Relaxed structures: P21/m ZrTe3(001) on P4/mmm FePt(001)

2 cells of ZrTe3(001) on 6 of FePt(001), with [010] along [110]; the film is strained by −2.2% and −2.9% in the plane and +1.8% along its normal. The learned potential PET-MAD placed the film on the substrate, for up to three pairs of terminations. DFT then relaxed up to 6 Å on each side of the interface, with the rest of the substrate held and the rest of the film rigid, and the same atoms of each slab alone.

The interface (24 Fe, 24 Pt, 24 Te and 8 Zr atoms), relaxed in r2SCAN+rVV10:
80
Lattice="2.7272 2.7272 0 -8.1816 8.1816 0 0 0 46.08" pbc="T T F"
Pt -1.364 1.364 6.819
Pt 1.364 1.364 6.819
Pt -4.091 4.091 6.819
Pt -1.364 4.091 6.819
Pt -6.818 6.818 6.819
Pt -4.091 6.818 6.819
Fe 0 0 8.674
Fe -2.727 2.727 8.674
Fe 0 2.727 8.674
Fe -5.454 5.454 8.674
Fe -2.727 5.454 8.674
Fe -5.454 8.182 8.674
Pt -1.364 1.364 10.528
Pt 1.364 1.364 10.528
Pt -4.091 4.091 10.528
Pt -1.364 4.091 10.528
Pt -6.818 6.818 10.528
Pt -4.091 6.818 10.528
Fe 0 0 12.383
Fe -2.727 2.727 12.383
Fe 0 2.727 12.383
Fe -5.454 5.454 12.383
Fe -2.727 5.454 12.383
Fe -5.454 8.182 12.383
Pt -1.364 1.364 14.237
Pt 1.364 1.364 14.237
Pt -4.091 4.091 14.237
Pt -1.364 4.091 14.237
Pt -6.818 6.818 14.237
Pt -4.091 6.818 14.237
Fe -0.007 0.007 16.093
Fe 0.003 2.716 16.093
Fe -0.002 5.447 16.082
Fe -5.446 5.455 16.089
Fe -2.732 5.456 16.089
Fe -5.45 8.187 16.081
Pt -1.381 4.072 17.919
Pt -6.803 6.836 17.917
Pt 1.357 1.36 17.975
Pt -4.088 4.097 17.964
Pt 1.366 4.081 17.981
Pt -4.082 6.814 17.97
Fe -0.126 5.34 19.708
Fe -5.326 8.291 19.706
Fe 0.069 2.702 19.805
Fe 2.627 2.741 19.843
Fe -2.737 5.548 19.838
Fe -2.707 8.115 19.802
Te -1.632 3.865 21.586
Te -6.599 7.088 21.584
Te 1.307 2.711 22.367
Te -2.713 6.872 22.367
Zr -3.161 4.601 24.077
Zr -7.33 8.614 24.078
Te -1.21 2.554 25.129
Te -5.283 6.663 25.129
Te -1.874 6.015 26.26
Te -6.017 10.053 26.26
Zr 0.133 3.956 27.398
Zr -3.958 8.047 27.398
Te -0.225 1.584 29.097
Te -4.316 5.675 29.097
Te -2.211 3.57 29.154
Te -6.301 7.661 29.154
Te -1.897 5.984 32.513
Te -5.988 10.075 32.513
Te 0.215 3.863 32.58
Te -3.876 7.953 32.58
Zr -0.144 1.494 34.28
Zr -4.234 5.585 34.28
Te -2.184 3.545 35.457
Te -6.274 7.636 35.457
Te 1.224 2.855 36.513
Te -2.867 6.946 36.513
Zr -0.82 4.91 37.703
Zr -4.911 9.001 37.703
Te -1.181 2.538 39.397
Te -3.176 4.541 39.417
Te -5.272 6.628 39.397
Te -7.267 8.632 39.417

The strained slab of P21/m ZrTe3(001) alone (24 Te and 8 Zr atoms), relaxed in r2SCAN+rVV10:
32
Lattice="2.7272 2.7272 0 -8.1816 8.1816 0 0 0 30.24" pbc="T T F"
Te 1.201 2.883 6.522
Te -0.923 5.005 6.519
Te -2.89 6.973 6.522
Te -5.013 9.095 6.519
Zr -3.269 4.625 8.291
Zr -7.36 8.716 8.291
Te -1.225 2.582 9.444
Te -5.316 6.673 9.444
Te -1.906 5.988 10.511
Te -5.996 10.079 10.511
Zr 0.14 3.945 11.677
Zr -3.951 8.035 11.677
Te -0.218 1.573 13.376
Te -2.204 3.559 13.433
Te -4.309 5.664 13.376
Te -6.295 7.649 13.433
Te -1.89 5.973 16.792
Te -5.981 10.064 16.792
Te 0.221 3.851 16.859
Te -3.869 7.942 16.859
Zr -0.137 1.483 18.559
Zr -4.227 5.574 18.559
Te -2.177 3.534 19.736
Te -6.268 7.625 19.736
Te 1.231 2.844 20.791
Te -2.86 6.934 20.791
Zr -0.813 4.899 21.983
Zr -4.904 8.99 21.983
Te -1.174 2.526 23.676
Te -3.169 4.53 23.695
Te -5.265 6.617 23.676
Te -7.26 8.621 23.695

The interface (24 Fe, 24 Pt, 24 Te and 8 Zr atoms), relaxed in r2SCAN+rVV10:
80
Lattice="2.7272 2.7272 0 -8.1816 8.1816 0 0 0 46.08" pbc="T T F"
Fe 0 0 6.713
Fe -2.727 2.727 6.713
Fe 0 2.727 6.713
Fe -5.454 5.454 6.713
Fe -2.727 5.454 6.713
Fe -5.454 8.182 6.713
Pt -1.364 1.364 8.567
Pt 1.364 1.364 8.567
Pt -4.091 4.091 8.567
Pt -1.364 4.091 8.567
Pt -6.818 6.818 8.567
Pt -4.091 6.818 8.567
Fe 0 0 10.422
Fe -2.727 2.727 10.422
Fe 0 2.727 10.422
Fe -5.454 5.454 10.422
Fe -2.727 5.454 10.422
Fe -5.454 8.182 10.422
Pt -1.364 1.364 12.277
Pt 1.364 1.364 12.277
Pt -4.091 4.091 12.277
Pt -1.364 4.091 12.277
Pt -6.818 6.818 12.277
Pt -4.091 6.818 12.277
Fe 0 0 14.131
Fe -2.727 2.727 14.131
Fe 0 2.727 14.131
Fe -5.454 5.454 14.131
Fe -2.727 5.454 14.131
Fe -5.454 8.182 14.131
Pt 1.367 1.367 15.979
Pt -1.362 4.093 15.98
Pt 1.361 4.09 15.98
Pt -4.09 6.821 15.98
Pt -1.367 6.814 15.979
Pt -4.093 9.543 15.98
Fe -2.716 2.742 17.848
Fe -0.018 2.723 17.843
Fe -2.739 5.43 17.848
Fe -5.451 5.473 17.844
Fe -8.157 8.194 17.848
Fe -5.469 8.17 17.848
Pt -1.354 1.369 19.614
Pt 1.366 1.372 19.62
Pt -4.096 6.809 19.614
Pt -1.372 6.815 19.62
Pt -1.367 4.086 19.677
Pt -6.812 6.821 19.677
Te 0.344 4.012 22.151
Te -1.673 6.079 22.206
Te -4.009 7.841 22.15
Te -6.076 9.857 22.205
Zr -2.077 3.61 23.912
Zr -6.334 7.535 23.913
Te -0.124 1.481 25.053
Te -4.205 5.582 25.053
Te -0.734 4.956 26.128
Te -4.953 8.918 26.128
Zr 1.245 2.85 27.294
Zr -2.846 6.94 27.294
Te -3.204 4.569 28.994
Te -7.294 8.66 28.994
Te -1.099 2.464 29.05
Te -5.189 6.554 29.05
Te -0.785 4.878 32.41
Te -4.876 8.969 32.41
Te 1.327 2.756 32.476
Te -2.764 6.847 32.476
Zr -3.122 4.479 34.176
Zr -7.213 8.569 34.176
Te -1.072 2.439 35.353
Te -5.163 6.53 35.353
Te -1.755 5.839 36.409
Te -5.846 9.93 36.409
Zr 0.292 3.804 37.6
Zr -3.799 7.895 37.6
Te -0.069 1.431 39.294
Te -2.064 3.435 39.313
Te -4.16 5.522 39.294
Te -6.155 7.526 39.313
